Relaxed point defects in InLiCdI4 (Pnma)

Each is one defect in a periodic cell, named by the atoms that it adds and removes. Nearby atoms may have rearranged, and its site needn't be the most stable one. Unless it was free, the lattice is the bulk crystal's, which may come from another functional.

I in place of one Cd atom (Cd11I49In12Li12, charge -3), loosely relaxed in r2SCAN+rVV10:
84
Lattice="0 -12.9422 0 -13.8141 0 0 0 0 -15.8513" pbc="T T T"
I -5.074 -7.521 -15.524
I -5.066 -3.269 -15.519
I -5.077 -11.858 -15.056
I -1.223 -11.866 -14.753
I -1.265 -7.563 -14.677
I -1.266 -3.236 -14.673
Li -7.69 -7.535 -14.52
Li -7.686 -3.25 -14.515
Li -7.819 -11.866 -14.402
Cd -13.017 -9.723 -14.026
Cd -13.038 -5.397 -13.953
Cd -13.017 -1.072 -14.025
I -11.036 -11.864 -13.381
I -11.065 -7.557 -13.412
I -11.061 -3.236 -13.408
In -3.858 -9.651 -13.15
In -3.877 -5.4 -13.178
In -3.849 -1.128 -13.159
I -7.213 -9.568 -12.568
I -7.207 -1.216 -12.565
I -7.206 -5.391 -12.497
I -0.395 -9.739 -11.312
I -0.467 -5.393 -11.299
I -0.394 -1.051 -11.313
In -10.888 -9.705 -10.473
I -4.154 -7.469 -10.461
In -10.912 -5.392 -10.492
I -4.145 -3.305 -10.464
In -10.885 -1.081 -10.477
I -4.17 -11.859 -10.34
Cd -6.278 -9.737 -9.838
Cd -6.26 -1.043 -9.837
Cd -6.186 -5.387 -9.73
I -8.289 -11.867 -9.555
Li -1.045 -7.612 -9.35
Li -1.051 -3.169 -9.352
Li -0.864 -11.861 -9.268
I -8.348 -7.513 -9.173
I -8.348 -3.27 -9.181
I -12.211 -7.483 -8.362
I -12.208 -3.298 -8.363
I -12.028 -11.863 -8.299
I -1.642 -9.716 -7.487
I -1.839 -5.387 -7.515
I -1.637 -1.062 -7.48
I -5.404 -9.096 -7.164
I -5.406 -1.659 -7.149
I -5.786 -5.393 -6.81
Li -12.962 -5.391 -6.467
Li -12.869 -9.661 -6.341
Li -12.859 -1.123 -6.344
Cd -7.808 -7.657 -6.158
Cd -7.799 -3.141 -6.163
I -7.485 -11.841 -5.997
In -4.414 -11.851 -5.557
I -9.686 -5.396 -5.547
I -10.077 -9.295 -5.418
I -10.056 -1.484 -5.433
In -2.926 -7.615 -5.316
In -2.918 -3.152 -5.317
I -13.186 -11.863 -4.504
I -13.496 -7.471 -4.503
I -13.484 -3.316 -4.504
In -9.149 -11.865 -3.42
I -6.571 -7.642 -3.436
I -6.566 -3.165 -3.428
I -5.892 -11.889 -2.721
In -9.885 -7.577 -2.604
In -9.882 -3.215 -2.613
I -2.61 -9.717 -2.377
I -2.716 -5.394 -2.366
I -2.607 -1.078 -2.368
Cd -0.639 -11.871 -1.942
Cd -0.731 -7.564 -1.774
Cd -0.722 -3.232 -1.772
Li -6.019 -5.399 -1.564
Li -5.961 -9.633 -1.252
Li -5.977 -1.189 -1.254
I -12.414 -9.695 -1.103
I -12.486 -5.398 -1.057
I -12.412 -1.1 -1.099
I -8.583 -9.695 -0.345
I -8.566 -5.392 -0.327
I -8.589 -1.095 -0.339

I in place of one Cd atom (Cd11I49In12Li12, charge -2, atomic moments summing to 0.7 μB), loosely relaxed in r2SCAN+rVV10:
84
Lattice="0 -12.9422 0 -13.8141 0 0 0 0 -15.8513" pbc="T T T"
I -5.121 -7.535 -15.502
I -5.119 -3.247 -15.502
I -5.113 -11.862 -15.118
I -1.239 -11.864 -14.749
I -1.267 -7.533 -14.723
I -1.267 -3.252 -14.721
Li -7.754 -7.574 -14.492
Li -7.752 -3.206 -14.495
Li -7.831 -11.867 -14.383
Cd -13.023 -9.702 -14.041
Cd -13.037 -5.394 -14.021
Cd -13.022 -1.085 -14.04
I -11.054 -7.552 -13.462
I -11.057 -3.238 -13.459
I -11.041 -11.864 -13.436
In -3.923 -9.646 -13.159
In -3.945 -5.397 -13.201
In -3.923 -1.138 -13.164
I -7.287 -9.656 -12.482
I -7.244 -5.393 -12.487
I -7.292 -1.133 -12.483
I -0.385 -9.713 -11.351
I -0.466 -5.396 -11.366
I -0.388 -1.071 -11.353
In -10.807 -9.744 -10.473
In -10.879 -5.394 -10.543
In -10.805 -1.041 -10.471
I -4.166 -11.863 -10.382
I -4.202 -7.527 -10.363
I -4.201 -3.262 -10.377
Cd -6.242 -9.761 -9.736
Cd -6.193 -5.393 -9.728
Cd -6.24 -1.025 -9.74
Li -1.025 -7.544 -9.481
Li -1.032 -3.242 -9.488
Li -0.919 -11.863 -9.428
I -8.222 -11.869 -9.051
I -8.302 -7.526 -9.12
I -8.302 -3.265 -9.119
I -12.12 -11.862 -8.351
I -12.206 -7.484 -8.433
I -12.212 -3.3 -8.441
I -1.686 -9.68 -7.585
I -1.814 -5.392 -7.591
I -1.681 -1.101 -7.584
I -5.565 -9.524 -6.916
I -5.547 -1.281 -6.928
I -5.717 -5.395 -6.815
Li -12.844 -9.595 -6.452
Li -12.978 -5.393 -6.516
Li -12.846 -1.19 -6.459
Cd -7.774 -3.084 -6.151
Cd -7.78 -7.706 -6.149
I -9.617 -5.395 -5.554
I -10.122 -1.435 -5.554
I -10.116 -9.364 -5.535
In -2.95 -11.863 -5.442
In -3.063 -7.547 -5.405
In -3.055 -3.235 -5.397
I -7.701 -11.896 -4.868
I -13.442 -11.863 -4.592
I -13.513 -7.465 -4.581
I -13.507 -3.323 -4.579
I -6.546 -7.615 -3.43
I -6.542 -3.176 -3.435
In -10.087 -11.862 -2.982
I -5.362 -11.852 -2.887
In -9.839 -7.57 -2.668
In -9.837 -3.217 -2.673
I -2.532 -9.639 -2.359
I -2.757 -5.389 -2.395
I -2.532 -1.143 -2.36
Cd -0.621 -11.861 -1.844
Cd -0.692 -7.482 -1.835
Cd -0.686 -3.296 -1.834
Li -6.003 -5.394 -1.543
Li -5.964 -9.62 -1.375
Li -5.956 -1.16 -1.385
I -12.417 -9.67 -1.124
I -12.449 -5.391 -1.13
I -12.417 -1.114 -1.121
I -8.552 -9.775 -0.46
I -8.546 -1.005 -0.467
I -8.57 -5.39 -0.354

I in place of one In atom (Cd12I49In11Li12, charge -2), loosely relaxed in r2SCAN+rVV10:
84
Lattice="0 -12.9422 0 -13.8141 0 0 0 0 -15.8513" pbc="T T T"
I -5.215 -11.854 -15.464
I -5.178 -7.536 -15.49
I -5.196 -3.278 -15.455
I -1.271 -11.836 -14.638
I -1.269 -7.482 -14.606
I -1.255 -3.345 -14.593
Li -7.857 -11.85 -14.372
Li -7.797 -7.54 -14.406
Li -7.841 -3.289 -14.394
Cd -13.058 -9.758 -14.011
Cd -13.041 -1.014 -14.038
Cd -12.997 -5.391 -13.903
I -10.975 -11.852 -13.398
I -11.038 -7.554 -13.395
I -11.005 -3.266 -13.376
In -3.826 -1.056 -13.364
In -3.856 -9.732 -13.324
In -3.95 -5.411 -13.278
I -7.291 -9.705 -12.496
I -7.316 -5.428 -12.511
I -7.325 -1.096 -12.535
I -0.311 -9.673 -11.279
I -0.261 -1.123 -11.344
I -0.369 -5.436 -11.196
In -10.889 -9.675 -10.49
In -10.849 -5.416 -10.468
In -10.86 -1.108 -10.514
I -4.193 -11.89 -10.415
I -4.187 -7.569 -10.37
I -4.205 -3.276 -10.434
Cd -6.195 -1.123 -9.895
Cd -6.164 -9.722 -9.808
Cd -6.156 -5.423 -9.791
Li -0.9 -11.86 -9.378
Li -0.771 -3.365 -9.309
Li -0.839 -7.501 -9.195
I -8.27 -3.327 -9.165
I -8.243 -11.868 -9.11
I -8.246 -7.543 -9.117
I -12.081 -11.872 -8.325
I -12.031 -7.532 -8.202
I -12.011 -3.279 -8.224
I -1.669 -1.231 -7.854
I -1.684 -9.646 -7.634
I -1.757 -5.388 -7.438
I -5.735 -1.196 -7.004
I -5.65 -9.691 -6.89
I -5.616 -5.412 -6.845
Li -12.967 -9.734 -6.483
Li -13.023 -1.047 -6.519
Li -13.017 -5.358 -6.347
Cd -7.7 -3.288 -6.163
Cd -7.641 -11.869 -6.137
Cd -7.651 -7.564 -6.149
I -9.618 -1.091 -5.557
I -9.625 -9.708 -5.544
I -9.624 -5.411 -5.492
In -2.87 -7.675 -5.341
I -3.354 -12.145 -5.187
In -3.047 -2.443 -5.206
I -12.96 -11.863 -4.47
I -13.39 -7.579 -4.481
I -13.388 -3.137 -4.494
I -6.732 -11.867 -3.356
I -6.497 -7.558 -3.426
I -6.455 -3.211 -3.45
Cd -1.565 -11.871 -3.098
In -9.897 -7.612 -2.566
In -9.882 -3.176 -2.576
In -9.934 -11.867 -2.508
I -2.614 -5.379 -2.389
I -2.753 -9.53 -2.062
I -2.689 -1.211 -1.808
Cd -0.646 -7.52 -1.718
Cd -0.618 -3.274 -1.749
Li -5.925 -5.385 -1.56
Li -5.994 -9.689 -1.537
Li -5.975 -1.09 -1.523
I -12.411 -5.391 -1.061
I -12.469 -9.627 -1.033
I -12.439 -1.166 -1.015
I -8.57 -5.399 -0.457
I -8.581 -9.679 -0.366
I -8.564 -1.112 -0.373

I in place of one In atom (Cd12I49In11Li12, charge -1, atomic moments summing to 0.7 μB), loosely relaxed in r2SCAN+rVV10:
84
Lattice="0 -12.9422 0 -13.8141 0 0 0 0 -15.8513" pbc="T T T"
I -5.198 -11.858 -15.499
I -5.191 -7.546 -15.5
I -5.192 -3.275 -15.461
I -1.276 -11.845 -14.651
I -1.256 -7.488 -14.629
I -1.24 -3.324 -14.609
Li -7.826 -11.849 -14.358
Li -7.809 -7.532 -14.375
Li -7.841 -3.307 -14.365
Cd -13.069 -9.763 -14.026
Cd -13.064 -1.018 -14.04
Cd -12.997 -5.398 -13.902
I -11.002 -11.864 -13.38
I -11.046 -7.56 -13.39
I -11.029 -3.252 -13.364
In -3.824 -1.051 -13.36
In -3.853 -9.732 -13.322
In -3.958 -5.419 -13.28
I -7.278 -9.7 -12.512
I -7.282 -5.432 -12.501
I -7.316 -1.099 -12.548
I -0.349 -9.667 -11.283
I -0.326 -1.101 -11.306
I -0.4 -5.424 -11.211
In -10.903 -9.677 -10.499
In -10.879 -1.103 -10.515
I -4.191 -11.881 -10.401
I -4.166 -7.563 -10.355
In -10.927 -5.415 -10.448
I -4.176 -3.273 -10.418
Cd -6.182 -1.13 -9.899
Cd -6.159 -9.708 -9.818
Cd -6.148 -5.42 -9.775
Li -0.897 -11.824 -9.393
Li -0.866 -3.313 -9.338
I -8.247 -11.867 -9.152
Li -0.919 -7.506 -9.223
I -8.28 -3.333 -9.162
I -8.245 -7.548 -9.109
I -12.074 -11.861 -8.317
I -12.091 -7.535 -8.221
I -12.082 -3.26 -8.248
I -1.659 -1.13 -7.717
I -1.677 -9.669 -7.571
I -1.772 -5.36 -7.416
I -5.73 -1.195 -7.002
I -5.683 -9.677 -6.91
I -5.628 -5.419 -6.838
Li -12.943 -1.026 -6.477
Li -12.932 -9.736 -6.441
Li -13.008 -5.359 -6.353
Cd -7.685 -11.867 -6.239
Cd -7.662 -7.56 -6.156
Cd -7.717 -3.292 -6.179
I -9.63 -9.713 -5.515
I -9.641 -5.416 -5.498
I -9.631 -1.083 -5.536
In -2.887 -7.639 -5.306
In -3.032 -2.67 -5.184
I -3.411 -12.137 -5.146
I -13.381 -7.566 -4.486
I -13.406 -3.144 -4.498
I -12.931 -11.855 -4.438
I -6.607 -11.892 -3.453
I -6.467 -3.22 -3.453
I -6.503 -7.562 -3.43
Cd -1.519 -11.869 -3.06
In -9.914 -7.586 -2.58
In -9.907 -3.208 -2.579
In -9.73 -11.877 -2.513
I -2.597 -5.379 -2.389
I -2.755 -9.531 -2.084
I -2.704 -1.213 -1.863
Cd -0.613 -7.526 -1.724
Cd -0.586 -3.267 -1.736
Li -5.942 -5.389 -1.56
Li -5.946 -9.682 -1.536
Li -5.94 -1.132 -1.51
I -12.444 -9.64 -1.051
I -12.393 -5.39 -1.048
I -12.407 -1.147 -1.038
I -8.576 -9.715 -0.415
I -8.577 -5.401 -0.44
I -8.555 -1.084 -0.405

Li in place of one I atom (Cd12I47In12Li13, charge +2), relaxed in r2SCAN+rVV10:
84
Lattice="0 -12.9422 0 -13.8141 0 0 0 0 -15.8513" pbc="T T T"
I -5.179 -11.869 -15.526
I -5.156 -7.549 -15.507
I -5.154 -3.24 -15.512
I -1.293 -11.862 -14.728
I -1.274 -7.582 -14.72
I -1.276 -3.202 -14.721
Li -7.821 -11.868 -14.438
Li -7.769 -7.532 -14.403
Li -7.767 -3.263 -14.401
Cd -13.06 -9.729 -14.044
Cd -13.052 -5.393 -14.029
Cd -13.056 -1.056 -14.046
I -11.033 -11.864 -13.528
I -11.044 -7.574 -13.472
I -11.041 -3.217 -13.471
In -3.963 -9.689 -13.336
In -3.979 -5.394 -13.275
In -3.962 -1.1 -13.339
I -7.346 -9.711 -12.496
I -7.275 -5.395 -12.459
I -7.331 -1.081 -12.499
I -0.264 -9.752 -11.31
I -0.324 -5.393 -11.341
I -0.264 -1.033 -11.307
In -10.653 -9.602 -10.808
In -10.663 -1.191 -10.808
In -10.816 -5.398 -10.541
I -4.253 -11.866 -10.393
I -4.13 -7.576 -10.36
I -4.121 -3.212 -10.355
Cd -6.173 -9.651 -9.829
Cd -6.054 -5.393 -9.785
Cd -6.169 -1.138 -9.825
Li -1.482 -11.858 -9.696
Li -0.743 -7.553 -9.469
Li -0.742 -3.235 -9.472
I -8.301 -11.862 -9.092
I -8.154 -7.541 -9.061
I -8.145 -3.252 -9.053
I -11.986 -7.594 -8.339
I -11.984 -3.193 -8.341
I -1.542 -9.717 -7.594
I -1.628 -5.391 -7.605
I -1.536 -1.068 -7.589
I -5.585 -9.731 -6.86
I -5.581 -1.066 -6.857
I -5.541 -5.389 -6.833
Li -12.796 -5.398 -6.56
Cd -7.744 -11.872 -6.22
Li -12.6 -9.45 -6.226
Li -12.65 -1.344 -6.243
Li -1.277 -11.859 -6.147
Cd -7.623 -7.504 -6.11
Cd -7.623 -3.284 -6.108
I -9.604 -9.695 -5.538
I -9.61 -5.388 -5.545
I -9.598 -1.106 -5.538
In -2.842 -7.514 -5.382
In -2.834 -3.275 -5.376
In -3.875 -11.859 -4.943
I -13.014 -11.868 -4.605
I -13.389 -7.467 -4.505
I -13.375 -3.327 -4.505
I -6.538 -11.864 -3.43
I -6.459 -7.575 -3.433
I -6.446 -3.223 -3.442
In -9.784 -7.526 -2.585
In -9.772 -3.272 -2.59
In -9.939 -11.871 -2.492
I -2.643 -9.724 -2.475
I -2.632 -1.057 -2.487
I -2.699 -5.389 -2.418
Cd -0.704 -11.86 -1.829
Cd -0.727 -7.513 -1.792
Cd -0.714 -3.269 -1.793
Li -5.972 -5.397 -1.533
Li -5.992 -9.67 -1.433
Li -5.997 -1.125 -1.437
I -12.495 -9.713 -1.149
I -12.468 -5.397 -1.077
I -12.488 -1.07 -1.149
I -8.602 -9.698 -0.415
I -8.577 -5.396 -0.396
I -8.599 -1.095 -0.411

Li in place of one I atom (Cd12I47In12Li13, charge +4), loosely relaxed in r2SCAN+rVV10:
84
Lattice="0 -12.9422 0 -13.8141 0 0 0 0 -15.8513" pbc="T T T"
I -5.097 -11.859 -15.567
I -5.376 -7.562 -15.475
I -5.357 -3.217 -15.495
I -1.525 -7.428 -14.78
I -1.514 -3.359 -14.782
I -1.198 -11.871 -14.686
Li -7.575 -11.88 -14.432
Cd -13.374 -9.388 -14.173
Li -7.869 -7.402 -14.233
Li -7.847 -3.377 -14.246
Cd -13.362 -1.395 -14.174
Cd -13.068 -5.389 -14.019
I -11.124 -7.628 -13.488
I -11.12 -3.156 -13.489
In -4 -9.681 -13.341
In -4.132 -5.392 -13.29
In -4 -1.103 -13.334
I -7.45 -9.718 -12.579
I -7.431 -1.084 -12.572
I -7.455 -5.392 -12.354
I -0.361 -9.716 -11.382
I -0.358 -1.079 -11.375
I -0.38 -5.396 -11.345
Li -12.632 -11.867 -10.928
In -10.947 -5.392 -10.496
I -4.248 -11.874 -10.429
In -10.606 -9.457 -10.417
I -4.167 -7.584 -10.45
I -4.171 -3.223 -10.432
In -10.607 -1.34 -10.4
Cd -6.154 -9.678 -9.883
Cd -6.15 -1.119 -9.87
Cd -6.035 -5.405 -9.826
Li -0.829 -7.515 -9.359
Li -0.829 -3.279 -9.353
I -8.27 -11.869 -9.172
Li -1.309 -11.882 -9.206
I -8.21 -7.601 -9.027
I -8.201 -3.202 -9.014
I -12.139 -11.876 -8.285
I -12.029 -7.605 -8.272
I -12.028 -3.179 -8.256
I -1.76 -9.665 -7.605
I -1.641 -5.401 -7.578
I -1.787 -1.136 -7.598
I -5.588 -9.713 -6.909
I -5.466 -5.45 -6.932
I -5.62 -1.084 -6.885
Cd -7.547 -11.848 -6.401
Li -13.038 -9.724 -6.427
Li -12.911 -5.399 -6.377
Li -13.071 -1.068 -6.424
Cd -7.516 -7.527 -6.092
Cd -7.405 -3.385 -6.129
I -9.541 -5.373 -5.617
In -2.796 -11.861 -5.4
In -2.882 -7.525 -5.3
In -2.901 -3.297 -5.301
I -9.497 -9.867 -5.143
I -9.568 -0.758 -5.017
I -13.47 -11.859 -4.533
I -13.361 -7.563 -4.533
I -13.38 -3.235 -4.536
I -6.023 -11.835 -3.575
I -6.437 -7.515 -3.428
I -6.503 -3.227 -3.425
In -8.749 -11.879 -2.861
In -9.92 -7.376 -2.699
In -9.938 -3.364 -2.672
I -2.699 -9.7 -2.417
I -2.767 -5.398 -2.447
I -2.698 -1.085 -2.428
Cd -0.765 -7.518 -1.875
Cd -0.768 -3.273 -1.873
Cd -0.726 -11.863 -1.801
Li -5.579 -9.625 -1.567
Li -5.563 -1.129 -1.565
Li -6.064 -5.379 -1.506
I -12.529 -9.678 -1.098
I -12.562 -5.397 -1.077
I -12.521 -1.102 -1.108
I -8.645 -9.885 -0.824
I -8.628 -0.884 -0.766
I -8.696 -5.388 -0.368

Li in place of one I atom (Cd12I47In12Li13, charge -2), relaxed in r2SCAN+rVV10:
84
Lattice="0 -12.9422 0 -13.8141 0 0 0 0 -15.8513" pbc="T T T"
I -5.161 -11.842 -15.506
I -5.185 -3.212 -15.482
I -5.275 -7.57 -15.389
I -1.345 -11.836 -14.805
I -1.342 -7.438 -14.791
I -1.128 -3.171 -14.715
Li -7.556 -11.703 -14.297
Li -8.014 -7.516 -14.272
Li -7.781 -3.376 -14.323
Cd -13.008 -5.514 -14.037
Cd -12.728 -0.589 -13.989
Li -10.016 -1.051 -13.799
I -11.05 -7.59 -13.444
In -3.862 -5.407 -13.351
In -3.584 -1.026 -13.418
I -10.767 -3.606 -13.346
In -3.295 -9.663 -13.205
Cd -11.082 -11.2 -13.119
I -7.474 -1.027 -12.503
I -7.48 -9.657 -12.38
I -7.235 -5.41 -12.424
I -0.443 -9.681 -11.361
I -0.377 -5.354 -11.336
I -0.82 -0.978 -11.229
In -11.479 -0.805 -10.947
In -10.855 -9.626 -10.612
In -10.843 -5.494 -10.571
I -4.329 -11.852 -10.363
I -4.211 -7.526 -10.321
I -4.288 -3.149 -10.334
Cd -6.223 -9.661 -9.763
Cd -6.163 -5.35 -9.697
Cd -6.3 -1.036 -9.726
Li -0.893 -7.602 -9.483
Li -1.032 -11.687 -9.435
Li -1.011 -3.149 -9.402
I -8.343 -11.86 -9.008
I -8.261 -7.486 -8.977
I -8.291 -3.202 -9.038
I -12.162 -3.099 -8.457
I -12.231 -11.792 -8.333
I -12.18 -7.483 -8.208
I -1.811 -5.34 -7.629
I -1.852 -9.637 -7.51
I -1.836 -1.025 -7.449
I -5.674 -9.697 -6.786
I -5.674 -1.045 -6.768
I -5.643 -5.339 -6.745
Li -13.015 -5.292 -6.583
Li -13.037 -9.647 -6.502
Li -12.968 -1.036 -6.548
Cd -7.747 -11.84 -6.081
Cd -7.72 -3.185 -6.076
Cd -7.699 -7.521 -6.049
I -9.713 -9.667 -5.509
I -9.683 -5.353 -5.483
I -9.737 -1.051 -5.489
In -3.024 -11.817 -5.295
In -2.973 -7.466 -5.31
In -2.951 -3.224 -5.322
I -13.515 -11.795 -4.611
I -13.477 -3.245 -4.619
I -13.511 -7.481 -4.547
I -6.611 -11.835 -3.379
I -6.534 -7.553 -3.364
I -6.572 -3.188 -3.364
In -10.083 -11.76 -2.628
In -9.92 -3.242 -2.59
In -9.944 -7.582 -2.516
I -2.759 -1.056 -2.461
I -2.801 -9.663 -2.448
I -2.736 -5.362 -2.391
Cd -0.743 -11.785 -1.843
Cd -0.729 -7.593 -1.812
Cd -0.757 -3.207 -1.807
Li -6.048 -9.703 -1.393
Li -5.93 -5.426 -1.419
I -12.514 -1.057 -1.38
Li -5.918 -1.021 -1.449
I -12.464 -5.366 -1.175
I -12.528 -9.695 -1.13
I -8.588 -5.398 -0.444
I -8.696 -1.013 -0.353
I -8.703 -9.748 -0.317

Li in place of one I atom (Cd12I47In12Li13, charge +3, atomic moments summing to 0.7 μB), relaxed in r2SCAN+rVV10:
84
Lattice="0 -12.9422 0 -13.8141 0 0 0 0 -15.8513" pbc="T T T"
I -5.036 -11.864 -15.555
I -5.308 -7.549 -15.481
I -5.303 -3.234 -15.483
I -1.484 -7.433 -14.815
I -1.477 -3.358 -14.812
I -1.144 -11.868 -14.701
Li -7.545 -11.864 -14.456
Li -7.864 -7.472 -14.318
Li -7.852 -3.316 -14.312
Cd -13.33 -9.392 -14.188
Cd -13.328 -1.394 -14.189
Cd -13.056 -5.393 -14.05
I -11.104 -7.624 -13.481
I -11.108 -3.159 -13.477
In -3.994 -9.671 -13.325
In -4.127 -5.396 -13.274
In -3.993 -1.114 -13.329
I -7.359 -9.721 -12.53
I -7.359 -1.068 -12.534
I -7.392 -5.393 -12.401
I -0.354 -9.713 -11.396
I -0.376 -5.394 -11.369
I -0.356 -1.083 -11.396
Li -12.651 -11.87 -10.922
In -10.93 -5.394 -10.52
I -4.192 -11.867 -10.428
In -10.557 -9.498 -10.39
I -4.151 -7.564 -10.407
I -4.15 -3.227 -10.411
In -10.556 -1.29 -10.386
Cd -6.123 -9.682 -9.82
Cd -6.054 -5.392 -9.799
Cd -6.119 -1.105 -9.821
Li -0.87 -7.517 -9.368
Li -0.863 -3.273 -9.365
Li -1.409 -11.876 -9.242
I -8.211 -11.862 -9.123
I -8.214 -7.583 -9.065
I -8.21 -3.2 -9.064
I -12.122 -11.868 -8.305
I -12.047 -7.593 -8.326
I -12.043 -3.196 -8.32
I -1.726 -9.673 -7.584
I -1.665 -5.398 -7.579
I -1.73 -1.123 -7.58
I -5.573 -9.701 -6.868
I -5.587 -5.39 -6.895
I -5.575 -1.082 -6.866
Li -12.973 -9.722 -6.434
Li -12.897 -5.394 -6.392
Li -12.977 -1.072 -6.427
Cd -7.56 -11.86 -6.258
Cd -7.613 -7.557 -6.091
Cd -7.608 -3.226 -6.09
I -9.593 -5.388 -5.566
I -9.567 -9.795 -5.374
I -9.56 -0.991 -5.379
In -2.848 -11.866 -5.344
In -2.939 -7.516 -5.335
In -2.943 -3.278 -5.329
I -13.362 -7.563 -4.56
I -13.365 -3.234 -4.553
I -13.419 -11.866 -4.538
I -6.307 -11.86 -3.494
I -6.45 -7.537 -3.427
I -6.453 -3.241 -3.425
In -9.172 -11.862 -2.684
In -9.84 -7.484 -2.669
In -9.834 -3.291 -2.663
I -2.75 -5.398 -2.464
I -2.688 -9.717 -2.423
I -2.696 -1.078 -2.421
Cd -0.744 -7.527 -1.909
Cd -0.75 -3.266 -1.906
Cd -0.709 -11.87 -1.834
Li -5.743 -9.662 -1.554
Li -6.052 -5.391 -1.509
Li -5.741 -1.117 -1.55
I -12.485 -9.697 -1.12
I -12.532 -5.393 -1.111
I -12.484 -1.087 -1.12
I -8.574 -9.814 -0.576
I -8.577 -0.956 -0.566
I -8.676 -5.387 -0.382

Li in place of one I atom (Cd12I47In12Li13, charge -1, atomic moments summing to 0.5 μB), relaxed in r2SCAN+rVV10:
84
Lattice="0 -12.9422 0 -13.8141 0 0 0 0 -15.8513" pbc="T T T"
I -5.126 -11.829 -15.552
I -5.149 -3.171 -15.494
I -5.305 -7.544 -15.388
I -1.356 -11.818 -14.82
I -1.382 -7.44 -14.787
I -1.173 -3.131 -14.72
Li -7.494 -11.664 -14.351
Li -7.702 -3.266 -14.374
Li -8.019 -7.493 -14.279
Cd -12.924 -0.864 -14.148
Cd -13.037 -5.601 -14.024
Li -9.95 -0.883 -13.702
I -11.019 -7.575 -13.363
I -10.999 -3.369 -13.351
In -3.615 -0.993 -13.395
In -3.434 -9.673 -13.282
In -3.929 -5.408 -13.33
Cd -11.812 -11.642 -12.705
I -7.417 -0.985 -12.501
I -7.487 -9.668 -12.408
I -7.307 -5.335 -12.431
I -0.458 -9.751 -11.426
I -0.39 -5.371 -11.341
I -0.553 -1.063 -11.259
In -10.813 -9.696 -10.695
In -10.819 -5.468 -10.596
I -4.286 -11.838 -10.376
I -4.223 -7.527 -10.383
I -4.255 -3.151 -10.366
In -11.138 -1.003 -10.424
Cd -6.208 -9.658 -9.79
Cd -6.161 -5.341 -9.734
Cd -6.226 -1.034 -9.718
Li -0.981 -11.76 -9.455
Li -0.882 -7.619 -9.513
Li -0.957 -3.187 -9.397
I -8.28 -3.157 -9.054
I -8.299 -11.839 -9.022
I -8.255 -7.482 -9.023
I -12.181 -11.814 -8.311
I -12.148 -7.53 -8.316
I -12.146 -3.175 -8.318
I -1.811 -9.654 -7.559
I -1.785 -5.358 -7.637
I -1.807 -1.033 -7.507
I -5.665 -9.678 -6.817
I -5.635 -5.325 -6.786
I -5.652 -1.036 -6.77
Li -13.016 -9.614 -6.48
Li -13.014 -5.392 -6.522
Li -12.998 -1.043 -6.469
Cd -7.733 -11.823 -6.082
Cd -7.696 -7.508 -6.073
Cd -7.716 -3.178 -6.089
I -9.707 -9.654 -5.508
I -9.683 -5.348 -5.508
I -9.71 -1.035 -5.499
In -2.966 -7.479 -5.352
In -2.951 -3.227 -5.356
In -3.005 -11.808 -5.336
I -13.496 -11.791 -4.6
I -13.482 -7.476 -4.556
I -13.469 -3.244 -4.58
I -6.592 -11.817 -3.392
I -6.537 -7.52 -3.376
I -6.572 -3.182 -3.371
In -10.039 -11.72 -2.629
In -9.897 -3.227 -2.596
I -2.802 -9.632 -2.48
In -9.933 -7.544 -2.518
I -2.742 -1.032 -2.493
I -2.738 -5.364 -2.408
Cd -0.757 -11.738 -1.856
Cd -0.738 -7.573 -1.812
Cd -0.788 -3.2 -1.836
Li -5.912 -1.013 -1.497
Li -6.057 -9.672 -1.446
Li -5.978 -5.392 -1.424
I -12.508 -1.049 -1.326
I -12.539 -9.659 -1.133
I -12.495 -5.352 -1.128
I -8.62 -5.331 -0.388
I -8.702 -9.721 -0.334
I -8.701 -0.976 -0.316
